Relaxed point defects in AlIn7As8 (F-43m)

Each is one defect in a periodic cell, named by the atoms that it adds and removes. Nearby atoms may have rearranged, and its site needn't be the most stable one. Unless it was free, the lattice is the bulk crystal's, which may come from another functional.

One As vacancy (Al4As31In28, charge -3), relaxed in r2SCAN+rVV10:
63
Lattice="0 12.0556 0 -12.0556 0 0 0 0 12.0556" pbc="T T T"
In -9.025 3.028 0.04
In -3.051 2.983 0.01
In -9.076 9.009 0.01
As -10.625 1.43 1.426
As -7.435 4.622 1.446
As -1.487 10.573 1.382
As -4.569 1.488 1.515
As -1.525 4.509 1.504
As -10.573 7.492 1.515
As -4.587 7.469 1.481
As -7.547 10.531 1.505
In -9.048 0.007 3.017
In -12.047 3.009 3.015
In -0.073 8.991 3.003
In -3.068 11.989 3.001
In -5.979 3.123 3.094
In -3.038 5.979 3.094
In -8.937 6.081 3.089
In -6.075 9.019 3.094
As -1.531 1.476 4.478
As -10.584 10.526 4.479
As -7.479 1.489 4.559
As -10.566 4.579 4.557
As -1.464 7.471 4.621
As -4.583 10.594 4.62
As -4.636 4.721 4.746
As -7.339 7.421 4.742
Al -6.021 0.045 5.987
In -3.016 3.065 5.972
Al -12.011 6.034 5.987
In -8.993 9.04 5.97
In -0.056 12.004 6.031
In -8.961 3.096 6.076
In -3.305 8.752 6.218
In -5.348 6.711 6.987
As -1.34 4.538 7.422
As -7.329 4.726 7.405
As -7.519 10.715 7.421
As -10.549 1.512 7.481
As -4.575 1.477 7.463
As -10.577 7.478 7.463
As -1.602 10.455 7.474
In -3.2 5.949 8.714
In -6.115 8.854 8.717
In -9.081 0.013 9.038
In -12.047 2.976 9.042
In -6.053 3.088 9.011
In -8.969 5.998 9.012
In -0.04 9.013 9.012
In -3.044 12.013 9.014
As -1.632 7.44 10.399
As -4.618 10.421 10.399
As -7.542 1.526 10.531
As -10.53 4.511 10.535
As -1.473 1.416 10.601
As -4.551 4.579 10.619
As -7.482 7.503 10.622
As -10.639 10.587 10.597
In -0.058 6.016 11.993
Al -6.002 6.054 12.029
In -3.071 8.985 11.977
In -6.04 11.999 11.993
Al -0.025 12.031 12.035

One As vacancy (Al4As31In28, charge +1), relaxed in r2SCAN+rVV10:
63
Lattice="0 12.0556 0 -12.0556 0 0 0 0 12.0556" pbc="T T T"
In -9.059 2.999 0.03
Al -6.039 6.023 0.001
In -3.04 9.03 0.006
As -7.474 4.584 1.45
As -4.599 7.456 1.446
As -1.456 10.607 1.416
As -10.628 1.43 1.452
As -4.554 1.532 1.504
As -1.526 4.529 1.515
As -10.522 7.511 1.502
As -7.526 10.534 1.511
In -9.044 -0.001 3.01
In -3.023 0.007 2.973
In -0.006 3.009 3.011
In -3.088 5.982 3.033
In -12.052 9.04 2.968
In -6.077 8.967 3.027
In -6.052 3.064 3.082
In -9 6.004 3.076
As -1.527 1.504 4.512
As -1.44 7.428 4.549
As -10.56 10.541 4.509
As -4.634 10.614 4.55
As -7.474 1.43 4.593
As -10.629 4.582 4.592
As -4.601 4.637 4.681
As -7.44 7.465 4.667
In -2.76 9.299 5.768
In -12.018 0.046 6.016
In -3.041 3.02 6.011
In -8.996 3.063 6.011
Al -12.044 6.041 6.05
In -9.043 9.03 6.008
Al -6.022 0.009 6.052
In -5.732 6.357 6.481
As -1.486 4.61 7.446
As -10.512 1.543 7.536
As -4.595 1.452 7.478
As -7.461 4.598 7.498
As -10.596 7.461 7.477
As -7.444 10.563 7.452
As -1.467 10.59 7.577
In -6.003 8.83 8.893
In -6.085 3.002 9.034
In -0.047 3.011 9.05
In -9.051 5.972 9.043
In -3.168 6.018 8.956
In -12.045 8.99 9.046
In -9.04 12.005 9.049
In -3.069 0.003 9.053
As -1.602 7.515 10.48
As -4.559 10.436 10.458
As -1.469 1.423 10.606
As -7.559 1.483 10.558
As -10.578 4.499 10.561
As -4.634 4.568 10.602
As -7.477 7.431 10.593
As -10.632 10.588 10.606
In -3.01 3.018 12.041
In -0.04 6.027 12.035
In -9.03 9.047 12.033
In -6.03 12.012 12.021
Al -0.004 12.052 12.045

One As vacancy (Al4As31In28, charge -1), loosely relaxed in r2SCAN+rVV10:
63
Lattice="0 12.0556 0 -12.0556 0 0 0 0 12.0556" pbc="T T T"
In -9.045 3.012 0.011
Al -6.038 6.019 0.048
In -3.028 9.031 0.023
As -10.621 1.436 1.43
As -1.439 10.621 1.426
As -4.553 1.534 1.527
As -1.497 4.498 1.469
As -7.478 4.579 1.486
As -10.524 7.506 1.528
As -4.591 7.467 1.482
As -7.558 10.559 1.467
In -9.047 0.013 3.015
In -3.022 0.001 3.002
In -12.043 3.01 3.016
In -2.989 5.994 3.027
In -0.004 9.037 3.001
In -6.065 9.068 3.027
In -6.037 3.078 3.124
In -8.981 6.021 3.124
As -1.51 1.511 4.523
As -1.418 7.469 4.545
As -10.547 10.546 4.522
As -4.587 10.639 4.544
As -7.485 1.441 4.614
As -10.615 4.571 4.615
As -4.547 4.665 4.666
As -7.393 7.509 4.666
In -3.023 3.038 6.03
Al -0.016 6.052 6.018
In -3.299 8.758 5.978
In -9.021 9.033 6.03
Al -6.004 12.041 6.017
In -8.975 3.08 6.079
In -0.061 11.995 6.052
In -5.383 6.675 6.411
As -7.306 4.749 7.341
As -1.658 10.397 7.428
As -4.592 1.449 7.475
As -10.552 1.505 7.523
As -1.536 4.68 7.494
As -10.607 7.464 7.476
As -7.377 10.521 7.494
In -0.056 3.029 9.035
In -6.089 3.082 8.962
In -8.973 5.966 8.962
In -3.333 6.118 8.992
In -5.939 8.724 8.99
In -0.064 9.022 8.992
In -9.029 12 9.034
In -3.032 11.993 8.991
As -7.542 1.524 10.505
As -10.532 4.515 10.506
As -1.602 7.507 10.489
As -4.55 10.456 10.487
As -1.476 1.405 10.573
As -10.653 10.581 10.573
As -4.649 4.545 10.652
As -7.512 7.409 10.651
In -6.036 0 12.013
In -3.027 2.98 12.035
In -0.001 6.02 12.015
In -9.078 9.03 12.034
Al -0.008 12.05 12.025

One As vacancy (Al4As31In28, charge -2, atomic moments summing to 0.5 μB), relaxed in r2SCAN+rVV10:
63
Lattice="0 12.0556 0 -12.0556 0 0 0 0 12.0556" pbc="T T T"
In -9.035 3.023 0.027
Al -6.015 6.042 0.004
As -10.625 1.433 1.425
As -1.47 10.587 1.391
As -4.563 1.517 1.524
As -1.518 4.51 1.495
As -7.45 4.607 1.463
As -10.54 7.494 1.524
As -4.59 7.467 1.483
As -7.547 10.539 1.495
In -9.047 0.012 3.012
In -12.046 3.01 3.013
In -0.041 9.01 2.991
In -3.046 12.016 2.992
In -6.005 3.115 3.116
In -3.021 5.99 3.074
In -8.943 6.052 3.116
In -6.067 9.037 3.075
As -1.522 1.488 4.491
As -10.569 10.535 4.49
As -7.484 1.472 4.58
As -10.585 4.573 4.58
As -1.437 7.475 4.584
As -4.582 10.62 4.585
As -4.602 4.718 4.734
As -7.34 7.456 4.735
Al -6.013 0.026 5.995
In -3.025 3.044 5.987
Al -12.031 6.044 5.995
In -9.013 9.032 5.987
In -0.054 12.002 6.037
In -8.964 3.093 6.081
In -3.289 8.767 6.103
In -5.343 6.716 6.771
As -1.414 4.58 7.437
As -7.323 4.735 7.383
As -7.477 10.644 7.437
As -10.547 1.509 7.496
As -4.586 1.465 7.469
As -10.593 7.471 7.469
As -1.621 10.437 7.452
In -3.245 5.985 8.831
In -6.073 8.811 8.831
In -0.017 2.992 9.04
In -6.078 3.081 8.992
In -8.977 5.98 8.992
In -0.054 9.015 9.001
In -9.064 12.041 9.04
In -3.042 12.003 9
As -1.627 7.463 10.429
As -4.594 10.429 10.429
As -7.544 1.52 10.526
As -10.538 4.513 10.526
As -1.477 1.408 10.587
As -4.597 4.559 10.634
As -7.499 7.459 10.635
As -10.648 10.58 10.587
In -0.036 6.022 12.008
In -3.059 8.998 12.014
In -6.035 12.021 12.008
Al -0.019 12.037 12.029
In -3.035 2.982 12.053
In -9.075 9.022 12.054

One Al vacancy (Al3As32In28, charge -3), loosely relaxed in r2SCAN+rVV10:
63
Lattice="0 12.0556 0 -12.0556 0 0 0 0 12.0556" pbc="T T T"
In -9.109 2.948 0.122
In -2.923 9.131 0.089
As -1.244 10.809 1.241
As -10.731 1.325 1.385
As -7.458 4.597 1.43
As -4.563 7.493 1.426
As -4.502 1.51 1.511
As -1.501 4.502 1.5
As -10.547 7.552 1.511
As -7.553 10.555 1.5
In -0.093 9.13 2.921
In -2.921 11.964 2.919
In -9.083 0.084 2.977
In -11.972 2.973 2.977
In -6.034 3.007 3.007
In -9.048 6.022 3.006
In -2.999 6.034 2.996
In -6.02 9.059 2.997
As -1.512 1.509 4.498
As -4.515 4.527 4.514
As -7.527 7.54 4.513
As -10.546 10.542 4.497
As -7.471 1.448 4.595
As -10.608 4.586 4.595
As -1.429 7.493 4.561
As -4.562 10.63 4.56
In -12.05 0.003 6.02
Al -6.014 0.003 6.014
In -3.007 3.006 6.031
Al -12.053 6.042 6.013
In -6.028 6.027 6.025
In -9.048 9.048 6.03
In -2.998 9.059 6.02
In -9.067 2.989 6.051
As -4.595 1.448 7.47
As -7.536 4.52 7.534
As -1.432 4.595 7.456
As -10.607 7.461 7.469
As -4.516 7.54 7.526
As -7.461 10.624 7.457
As -10.562 1.493 7.582
As -1.5 10.555 7.551
In -3.008 6.021 9.044
In -6.035 9.047 9.046
In -2.978 0.082 9.083
In -0.125 2.945 9.108
In -6.052 2.989 9.064
In -9.067 6.004 9.065
In -11.973 9.076 9.082
In -9.109 11.931 9.11
As -1.515 7.553 10.542
As -4.501 10.54 10.543
As -7.582 1.494 10.561
As -10.563 4.472 10.56
As -4.596 4.586 10.605
As -7.472 7.46 10.606
As -1.388 1.323 10.733
As -10.734 10.668 10.732
In -2.981 2.973 11.971
In 0.001 6.032 12.049
In -9.085 9.076 11.973
In -6.021 0.002 12.05
Al -6.015 6.042 12.051

One In vacancy (Al4As32In27, charge -3), relaxed in r2SCAN+rVV10:
63
Lattice="0 12.0556 0 -12.0556 0 0 0 0 12.0556" pbc="T T T"
In -9.017 3.037 0.003
In -3.043 9.011 0.045
As -10.601 1.452 1.442
As -1.437 10.617 1.439
As -4.529 1.506 1.526
As -1.521 4.535 1.521
As -7.453 4.599 1.463
As -4.605 7.448 1.501
As -10.547 7.524 1.527
As -7.52 10.532 1.52
In -9.034 0.001 3.031
In -12.053 3.02 3.031
In -0.043 9.01 3.045
In -3.043 12.011 3.044
In -5.95 3.091 3.101
In -3.133 5.899 3.134
In -8.961 6.103 3.101
In -6.154 8.922 3.133
As -1.524 1.506 4.53
As -10.548 10.529 4.53
As -7.471 1.462 4.589
As -10.591 4.583 4.589
As -1.501 7.448 4.606
As -4.605 10.553 4.606
As -4.771 4.697 4.772
As -7.355 7.283 4.771
In -12.043 0.011 6.04
Al -6.019 0.003 6.02
In -3.099 3.092 5.951
Al -12.05 6.034 6.02
In -8.962 8.954 5.95
In -8.901 3.151 6.11
In -3.131 8.922 6.156
As -7.209 4.845 7.209
As -4.768 7.284 7.358
As -4.588 1.462 7.47
As -10.501 1.552 7.505
As -1.462 4.599 7.455
As -10.591 7.465 7.47
As -1.519 10.534 7.52
As -7.454 10.591 7.455
In -6.109 3.152 8.901
In -8.901 5.946 8.902
In -3.03 0.002 9.035
In -0.002 3.037 9.019
In -3.097 6.105 8.964
In -12.051 9.023 9.035
In -5.948 8.955 8.963
In -9.016 12.051 9.018
As -7.503 1.553 10.502
As -10.501 4.551 10.503
As -4.529 10.53 10.55
As -1.441 1.452 10.603
As -4.589 4.584 10.59
As -7.468 7.465 10.591
As -1.524 7.525 10.55
As -10.601 10.612 10.602
Al -12.044 0.009 12.046
In -6.038 0.011 12.046
In -12.043 6.015 12.046
In -3.031 3.02 12.052
Al -6.019 6.034 12.051
In -9.034 9.022 12.052

One interstitial As atom (Al4As33In28, charge +1), relaxed in r2SCAN+rVV10:
65
Lattice="0 12.0556 0 -12.0556 0 0 0 0 12.0556" pbc="T T T"
In -9.126 2.926 0.027
In -3.033 9.019 0.031
As -7.456 4.601 1.332
As -4.413 1.465 1.406
As -10.598 7.649 1.401
As -1.445 10.613 1.409
As -10.659 1.395 1.501
As -1.479 4.543 1.494
As -4.591 7.463 1.457
As -7.513 10.572 1.495
In -5.995 2.709 2.993
In -0.059 2.984 3.024
In -2.991 6.041 3.003
In -9.333 6.071 2.974
In -6.014 9.06 3.006
In -0.049 9.063 3.003
In -9.076 11.989 3.025
In -2.994 12.011 3.001
As -6.746 5.297 3.641
As -1.54 1.479 4.54
As -4.465 4.51 4.529
As -7.546 7.583 4.529
As -10.578 10.511 4.545
As -7.498 1.339 4.61
As -10.707 4.57 4.597
As -1.439 7.477 4.577
As -4.579 10.618 4.577
In -8.929 3.133 5.911
In -11.997 0.059 6.04
Al -0.052 6.024 6.045
In -2.944 9.112 5.98
In -3.03 2.913 6.12
In -9.136 9.022 6.12
Al -6.033 11.999 6.051
In -5.934 6.117 6.253
As -4.636 1.387 7.526
As -10.456 1.606 7.456
As -1.469 4.559 7.467
As -10.667 7.419 7.524
As -7.498 10.585 7.473
As -1.455 10.599 7.525
As -7.508 4.548 7.575
As -4.399 7.66 7.593
In -9.058 0.028 8.997
In -12.034 3.002 9.001
In -2.984 6.015 9.05
In -6.038 2.998 9.079
In -9.058 6.018 9.078
In -6.042 9.071 9.058
In -0.008 9.059 9.059
In -2.996 12.045 9.058
As -7.562 1.497 10.564
As -1.417 1.453 10.585
As -10.555 4.491 10.566
As -4.572 4.591 10.584
As -7.469 7.483 10.587
As -1.518 7.548 10.55
As -4.506 10.537 10.554
As -10.605 10.645 10.583
Al -0.002 0.002 12.038
In -2.957 3.069 11.996
In -0.005 6.04 12.016
Al -5.994 6.062 11.999
In -8.991 9.104 11.993
In -6.015 12.05 12.021

One interstitial As atom (Al4As33In28, charge -1), loosely relaxed in r2SCAN+rVV10:
65
Lattice="0 12.0556 0 -12.0556 0 0 0 0 12.0556" pbc="T T T"
As -11.506 1.949 0.562
As -7.401 4.685 1.364
As -4.606 7.541 1.427
As -7.543 10.492 1.449
As -1.498 10.533 1.433
As -4.549 1.513 1.497
As -1.566 4.565 1.522
As -10.576 7.495 1.498
As -9.675 2.107 2.384
In -6.11 3.02 2.986
In -9.058 5.962 2.993
In -3.081 6.077 2.975
In -6.056 9.041 3.016
In -0.05 8.977 3.001
In -3.049 12.022 2.977
In -0.055 3.033 3.056
In -8.946 11.874 3.128
As -1.537 1.465 4.503
As -4.543 4.518 4.481
As -7.558 7.51 4.5
As -10.606 10.479 4.53
As -10.687 4.671 4.641
As -1.505 7.463 4.586
As -4.614 10.613 4.582
As -7.408 1.413 4.655
In -9.09 3.001 5.952
In -3.012 3.037 5.999
In -6.039 6.01 6.008
In -9.037 9.027 6.024
In -3.051 9.036 6.002
In -0.017 12.042 6.026
Al -5.987 0.017 6.064
Al -0.023 6.108 6.055
As -1.442 4.596 7.448
As -7.482 10.625 7.447
As -10.578 1.513 7.521
As -4.62 1.512 7.452
As -7.578 4.518 7.489
As -10.642 7.53 7.46
As -4.553 7.532 7.521
As -1.55 10.54 7.511
In -3.111 0.015 8.939
In -6.078 3.049 9.049
In -3.049 5.989 9.007
In -9.07 6.071 8.969
In -0.038 9.033 9.03
In -6.067 9.051 9.021
In -9.094 12.03 9.021
In -0.032 3.015 9.065
As -1.571 1.406 10.497
As -7.556 1.466 10.525
As -10.516 4.571 10.488
As -1.536 7.498 10.516
As -4.536 10.543 10.515
As -4.604 4.592 10.612
As -7.48 7.465 10.56
As -10.631 10.546 10.583
Al -0.162 11.89 11.926
In -8.997 3.033 12.015
In -3.012 3 12.035
In -0.022 5.991 12.028
Al -5.991 6.11 12.029
In -9.072 8.968 12.019
In -3.035 9.016 12.012
In -6.03 12.046 12.046

One interstitial As atom (Al4As33In28, charge -3), relaxed in r2SCAN+rVV10:
65
Lattice="0 12.0556 0 -12.0556 0 0 0 0 12.0556" pbc="T T T"
Al -0.129 0.24 0.127
Al -5.778 5.889 0.151
As -10.502 7.575 1.45
As -7.549 10.525 1.434
As -10.58 1.512 1.484
As -4.502 1.523 1.518
As -1.495 4.526 1.495
As -7.421 4.556 1.471
As -4.513 7.504 1.494
As -1.467 10.66 1.46
In -12.028 3.024 3
In -6.049 2.99 3.035
In -9.016 6.049 2.987
In -3.002 6.044 2.999
In -6.062 9.042 3.014
In -12.032 9.066 2.979
In -9.048 12.012 2.999
In -3.031 12.032 3.028
As -1.52 1.524 4.5
As -10.584 4.542 4.513
As -4.506 4.506 4.502
As -1.488 7.5 4.505
As -7.49 1.453 4.568
As -7.565 7.559 4.566
As -10.525 10.516 4.562
As -4.569 10.604 4.576
Al -0.151 5.885 5.778
Al -5.947 0.09 5.948
In -0.002 0.022 6.001
In -3.041 2.987 6.045
In -6.004 6.029 6.006
In -9.048 3.024 6.061
In -3 9.036 6.062
In -9.118 8.965 6.248
As -10.905 7.184 7.209
As -7.335 10.752 7.326
As -1.477 4.552 7.417
As -4.576 1.457 7.491
As -10.524 1.463 7.559
As -7.553 4.59 7.551
As -4.561 7.561 7.561
As -1.431 10.527 7.554
In -12.036 3.038 9.009
In -2.986 6.049 9.014
In -9.044 6.238 9.033
In -11.834 9.039 9.038
In -3.005 12.014 9.043
In -6.06 3.034 9.053
In -6.25 8.972 9.104
In -9.103 11.844 9.102
As -9.165 8.897 9.162
As -7.559 1.466 10.521
As -10.506 4.566 10.502
As -1.454 7.576 10.504
As -4.567 10.517 10.52
As -1.484 1.507 10.577
As -4.506 4.543 10.591
As -7.2 7.177 10.882
As -10.87 10.865 10.889
In -9.016 9.022 11.833
In -9.013 3.038 12.032
In -2.995 3.018 12.03
In -12.039 6.039 12.037
In -2.989 9.064 12.031
In -6.003 0.022 12.054

One interstitial As atom (Al4As33In28, charge -2, atomic moments summing to 0.5 μB), loosely relaxed in r2SCAN+rVV10:
65
Lattice="0 12.0556 0 -12.0556 0 0 0 0 12.0556" pbc="T T T"
Al -0.063 0.218 0.094
Al -5.788 5.97 0.188
As -7.561 10.519 1.434
As -1.436 10.675 1.44
As -10.569 1.519 1.488
As -4.514 1.509 1.514
As -1.503 4.51 1.499
As -7.419 4.582 1.467
As -4.493 7.543 1.521
As -10.528 7.554 1.476
In -12.033 3.022 3.014
In -6.044 2.997 3.024
In -9.023 6.04 2.999
In -2.995 6.044 2.999
In -12.036 9.079 2.986
In -6.057 9.073 3.026
In -9.031 12.026 3.002
In -3.019 12.034 3.018
As -1.514 1.514 4.506
As -4.5 4.507 4.496
As -10.609 4.572 4.541
As -1.506 7.528 4.505
As -7.548 7.552 4.548
As -7.488 1.466 4.572
As -10.518 10.528 4.552
As -4.58 10.638 4.588
Al -0.188 5.931 5.792
In -12.051 0.013 6.008
Al -5.96 0.112 5.98
In -9.059 3.027 6.049
In -3.029 2.995 6.037
In -5.996 6.03 5.996
In -3.02 9.061 6.058
In -9.097 8.963 6.183
As -10.883 7.216 7.22
As -7.351 10.73 7.346
As -1.475 4.568 7.427
As -4.562 1.477 7.504
As -7.528 4.564 7.527
As -4.548 7.55 7.549
As -10.532 1.477 7.552
As -1.441 10.529 7.554
In -12.05 3.031 9.011
In -3.003 6.037 9.026
In -9.044 6.111 9.027
In -11.899 9 9.041
In -2.999 12.027 9.043
In -6.048 3.037 9.067
As -9.17 8.714 9.093
In -6.195 8.965 9.083
In -9.072 11.889 9.064
As -7.554 1.476 10.526
As -10.53 4.542 10.526
As -1.477 7.554 10.526
As -4.557 10.522 10.515
As -1.475 1.501 10.589
As -4.542 4.578 10.622
As -10.797 10.81 10.804
As -7.233 7.225 10.863
In -9.05 8.988 11.877
In -6.013 0.008 12.049
In -9.002 3.042 12.042
In -3.016 3.013 12.035
In -2.982 9.084 12.034
In -12.053 6.028 12.052

One interstitial In atom (Al4As32In29, charge +3), relaxed in r2SCAN+rVV10:
65
Lattice="0 12.0556 0 -12.0556 0 0 0 0 12.0556" pbc="T T T"
In -9.031 3.02 0.006
In -3.004 9.049 0.006
As -10.58 1.426 1.41
As -7.482 4.628 1.398
As -4.607 7.508 1.409
As -1.405 10.606 1.4
As -4.547 1.488 1.479
As -1.476 4.557 1.469
As -10.536 7.548 1.528
As -7.553 10.532 1.542
In -9.055 0.009 3.019
In -11.875 3.015 3.013
In -6.221 3.017 3.01
In -3.009 3.007 3.013
In -9.032 6.019 3.006
In -3.017 6.21 3.007
In -6.025 9.03 3.022
In -0.015 9.05 3.004
In -3.016 11.866 3.013
As -1.477 1.479 4.546
As -4.543 4.545 4.536
As -7.543 7.534 4.51
As -10.542 10.532 4.503
As -7.503 1.413 4.612
As -10.58 4.615 4.603
As -1.418 7.504 4.602
As -4.618 10.582 4.614
In -9.056 3.003 6.02
Al -12.034 6.052 6.022
In -9.039 9.04 6.045
In -3.025 9.03 6.02
Al -6.039 12.046 6.036
In -6.137 6.11 6.143
In -11.96 11.934 6.141
In -3.014 3.013 6.214
As -4.617 1.413 7.499
As -10.544 1.517 7.547
As -7.554 4.482 7.549
As -1.403 4.625 7.475
As -10.608 7.477 7.472
As -4.509 7.538 7.548
As -1.543 10.53 7.549
As -7.471 10.614 7.467
In -3.022 0.007 9.048
In -0.013 3.02 9.029
In -9.042 6.047 9.036
In -3.004 6.017 9.032
In -12.037 9.041 9.04
In -6.051 9.041 9.038
In -9.041 12.033 9.041
In -6.025 3.003 9.052
As -7.545 1.514 10.545
As -10.533 4.495 10.529
As -1.523 7.543 10.536
As -4.506 10.533 10.538
As -1.418 1.425 10.577
As -4.609 4.616 10.574
As -7.481 7.478 10.604
As -10.61 10.609 10.606
In -3.018 3.018 11.87
In -11.94 6.129 11.947
Al -12.035 0.005 12.031
Al -6.028 6.054 12.029
In -9.044 9.045 12.036
In -6.136 11.935 11.965

One interstitial In atom (Al4As32In29, charge +2, atomic moments summing to 0.6 μB), relaxed in r2SCAN+rVV10:
65
Lattice="0 12.0556 0 -12.0556 0 0 0 0 12.0556" pbc="T T T"
In -9.033 3.016 0.005
In -3.008 9.046 0.007
As -10.582 1.423 1.419
As -4.572 1.457 1.445
As -7.48 4.62 1.405
As -1.446 4.585 1.439
As -4.609 7.505 1.419
As -1.409 10.606 1.406
As -10.536 7.548 1.527
As -7.547 10.537 1.522
In -11.903 3.017 3.009
In -6.184 3.013 3.012
In -3.016 3.006 3.016
In -9.036 6.018 3.01
In -3.014 6.181 3.007
In -6.037 9.036 3.02
In -0.014 9.046 3.009
In -3.016 11.9 3.014
In -9.049 12.05 3.018
As -7.554 7.542 4.515
As -10.537 10.523 4.51
As -7.501 1.418 4.607
As -1.445 1.454 4.57
As -10.583 4.606 4.605
As -4.571 4.579 4.567
As -1.426 7.501 4.605
As -4.613 10.584 4.609
In -9.05 3.005 6.032
Al -12.035 6.05 6.024
In -9.04 9.04 6.045
In -3.025 9.035 6.033
Al -6.037 12.049 6.033
In -6.116 6.119 6.12
In -11.959 11.959 6.116
In -3.014 3.012 6.179
As -4.611 1.418 7.495
As -7.548 4.502 7.544
As -1.409 4.619 7.476
As -10.609 7.477 7.478
As -1.525 10.536 7.544
As -7.47 10.613 7.468
As -10.54 1.511 7.554
As -4.515 7.544 7.557
In -6.036 3.005 9.045
In -0.011 3.015 9.033
In -9.043 6.038 9.038
In -3.008 6.018 9.035
In -12.047 9.041 9.04
In -6.05 9.041 9.041
In -9.041 12.035 9.04
In -3.022 12.05 9.043
As -7.554 1.509 10.537
As -10.534 4.496 10.53
As -1.525 7.545 10.535
As -4.512 10.524 10.534
As -1.426 1.421 10.579
As -4.61 4.607 10.578
As -7.485 7.476 10.606
As -10.61 10.604 10.606
In -3.015 3.019 11.898
Al -12.035 0.003 12.032
In -11.951 6.123 11.954
Al -6.028 6.052 12.031
In -9.044 9.043 12.045
In -6.116 11.96 11.959

In in place of one As atom (Al4As31In29, charge -2), loosely relaxed in r2SCAN+rVV10:
64
Lattice="0 12.0556 0 -12.0556 0 0 0 0 12.0556" pbc="T T T"
In -3.002 3.017 0.014
In -3.047 9.01 0.033
In -9.042 9.057 0.014
In -9.055 3.003 0.13
In -10.724 1.334 1.417
As -7.423 4.635 1.444
As -4.608 7.45 1.439
As -1.475 10.583 1.401
As -4.531 1.503 1.505
As -1.534 4.572 1.525
As -10.553 7.526 1.505
As -7.487 10.525 1.527
In -2.97 0.02 3.004
In -8.98 0.071 3.007
In -6.031 3.033 3.027
In -11.991 3.077 3.005
In -9.026 6.026 3.028
In -3.026 6.067 3.017
In -5.995 9.029 3.016
In -12.037 9.087 3.002
As -1.507 1.572 4.521
As -4.498 4.531 4.536
As -7.527 7.557 4.539
As -10.484 10.551 4.519
As -7.42 1.453 4.635
As -10.607 4.637 4.633
As -1.431 7.5 4.568
As -4.56 10.626 4.566
In -12.039 0.017 5.964
Al -5.995 0.009 6.028
In -9.036 3.023 6.032
In -6.031 6.024 6.029
Al -12.049 6.061 6.028
In -3.007 9.053 6.011
In -3.012 3.002 6.063
In -9.057 9.046 6.062
As -10.551 1.505 7.534
As -4.598 1.452 7.468
As -1.429 4.603 7.463
As -10.606 7.458 7.468
As -4.516 7.541 7.528
As -7.455 10.63 7.461
As -1.489 10.569 7.496
As -7.526 4.531 7.556
In -3.021 6.007 9.04
In -6.049 9.038 9.038
In -0.01 9.005 8.986
In -3.05 12.051 8.988
In -9.031 0 9.058
In -6.029 2.986 9.054
In -0.001 3.025 9.057
In -9.069 6.03 9.054
As -1.519 1.436 10.536
As -1.526 7.542 10.534
As -10.625 10.536 10.534
As -4.514 10.533 10.533
As -7.542 1.535 10.562
As -10.521 4.515 10.56
As -4.588 4.574 10.613
As -7.483 7.472 10.611
Al -0.08 11.976 11.906
Al -6.021 6.038 12.044
In -0.013 6.018 12.029
In -6.038 12.043 12.03

In in place of one As atom (Al4As31In29, charge -1, atomic moments summing to 0.6 μB), relaxed in r2SCAN+rVV10:
64
Lattice="0 12.0556 0 -12.0556 0 0 0 0 12.0556" pbc="T T T"
In -2.995 2.995 0.003
In -3.059 9 0.017
In -9.062 9.063 0.003
In -9.024 3.035 0.076
In -10.705 1.352 1.358
As -7.415 4.642 1.428
As -1.489 10.568 1.393
As -4.534 1.502 1.498
As -1.455 4.484 1.524
As -10.554 7.524 1.498
As -4.6 7.458 1.46
As -7.574 10.603 1.524
In -2.988 0.002 2.983
In -6.024 3.044 3.005
In -9.012 6.034 3.005
In -2.984 6.026 3
In -6.032 9.074 3.001
In 0.001 9.069 2.983
In -9.022 0.095 3.152
In -11.964 3.036 3.151
As -1.529 1.522 4.539
As -4.493 4.531 4.52
As -7.527 7.566 4.521
As -10.535 10.529 4.539
As -1.428 7.485 4.559
As -4.572 10.629 4.559
As -7.407 1.5 4.654
As -10.558 4.651 4.653
Al -5.995 0.008 6.029
In -6.019 6.039 6.009
Al -12.05 6.062 6.029
In -3.021 9.035 5.99
In -0.006 12.052 6.011
In -9.014 3.045 6.083
In -3.017 3.015 6.06
In -9.044 9.041 6.061
As -10.553 1.505 7.529
As -4.595 1.455 7.464
As -1.423 4.599 7.456
As -10.603 7.463 7.463
As -4.516 7.54 7.527
As -1.519 10.538 7.506
As -7.458 10.634 7.457
As -7.496 4.562 7.567
In -9.037 0 9.049
In -0.002 3.02 9.049
In -3.016 6.004 9.03
In -6.052 9.04 9.03
In -0.02 8.993 8.991
In -3.065 12.037 8.99
In -6.005 3.008 9.055
In -9.05 6.053 9.055
As -1.518 1.425 10.523
As -7.535 1.541 10.534
As -10.518 4.523 10.534
As -1.526 7.523 10.541
As -10.632 10.539 10.523
As -4.535 10.532 10.541
As -4.567 4.583 10.625
As -7.475 7.491 10.624
Al -0.108 11.95 11.898
In -6.052 0.005 12.026
In -12.053 6.007 12.026
Al -6.007 6.051 12.045
